Relaxed point defects in Ir32ZnAl31 (R3m)

Each is one defect in a periodic cell, named by the atoms that it adds and removes. Nearby atoms may have rearranged, and its site needn't be the most stable one. Unless it was free, the lattice is the bulk crystal's, which may come from another functional.

One interstitial H atom (Al31HIr32Zn), relaxed in r2SCAN with the lattice free:
65
Lattice="0.0024 -0.0014 10.387 8.4934 -4.9037 -3.4597 8.4984 4.9094 3.4637" pbc="T T T"
H 7.399 -4.27 -1.783
Al 8.543 -2.506 -1.759
Al 6.3 -3.636 0.022
Al 8.492 -0.035 -0.006
Ir 0.009 -0.004 0.559
Ir 8.499 -2.509 0.831
Ir 4.216 -2.432 0.869
Al 2.033 -1.172 1.703
Al 6.378 -1.234 1.702
Al 10.617 -1.231 1.708
Al 8.496 2.457 1.736
Al 8.492 -4.901 1.942
Ir 6.351 -3.665 2.61
Ir 10.637 -3.663 2.602
Ir 8.497 -0.068 2.559
Ir 4.261 0 2.576
Ir 12.736 0.006 2.577
Zn 0.075 -0.042 3.039
Al 6.369 1.201 3.432
Al 10.623 1.212 3.434
Al 2.197 1.269 3.437
Al 8.498 -2.461 3.463
Al 4.212 -2.43 3.456
Al 12.776 -2.426 3.457
Ir 2.084 -1.202 4.308
Ir 6.356 -1.238 4.305
Ir 10.641 -1.231 4.305
Ir 8.491 2.268 4.261
Ir 4.274 2.466 4.327
Ir 8.492 -4.902 4.397
Al 6.378 -3.681 5.209
Al 10.62 -3.674 5.199
Al 8.499 -0.058 5.186
Al 4.236 0.001 5.165
Al 12.758 0.005 5.166
Al 6.448 3.67 5.164
Ir 8.509 -2.459 6.045
Ir 4.182 -2.413 6.014
Ir 12.807 -2.412 6.023
Ir 6.362 1.21 6.045
Ir 10.631 1.221 6.039
Al 2.112 -1.218 6.926
Al 6.358 -1.202 6.891
Al 10.644 -1.205 6.895
Al 8.499 2.375 6.901
Ir 10.782 -3.576 7.724
Ir 6.147 -3.548 7.713
Ir 4.245 0.026 7.768
Ir 8.501 -0.022 7.79
Ir 12.75 0.027 7.769
Ir 6.429 3.71 7.755
Al 6.381 1.237 8.631
Al 10.617 1.243 8.628
Al 4.17 -2.406 8.658
Ir 2.105 -1.214 9.509
Ir 6.369 -1.217 9.501
Ir 10.633 -1.203 9.509
Ir 8.497 2.435 9.526
Al 4.269 0.01 10.358
Al 12.72 0.006 10.355
Al 6.386 3.687 10.387
Ir 6.393 1.216 11.228
Ir 10.599 1.223 11.232
Al 4.306 2.484 12.109
Ir 6.39 3.676 12.968
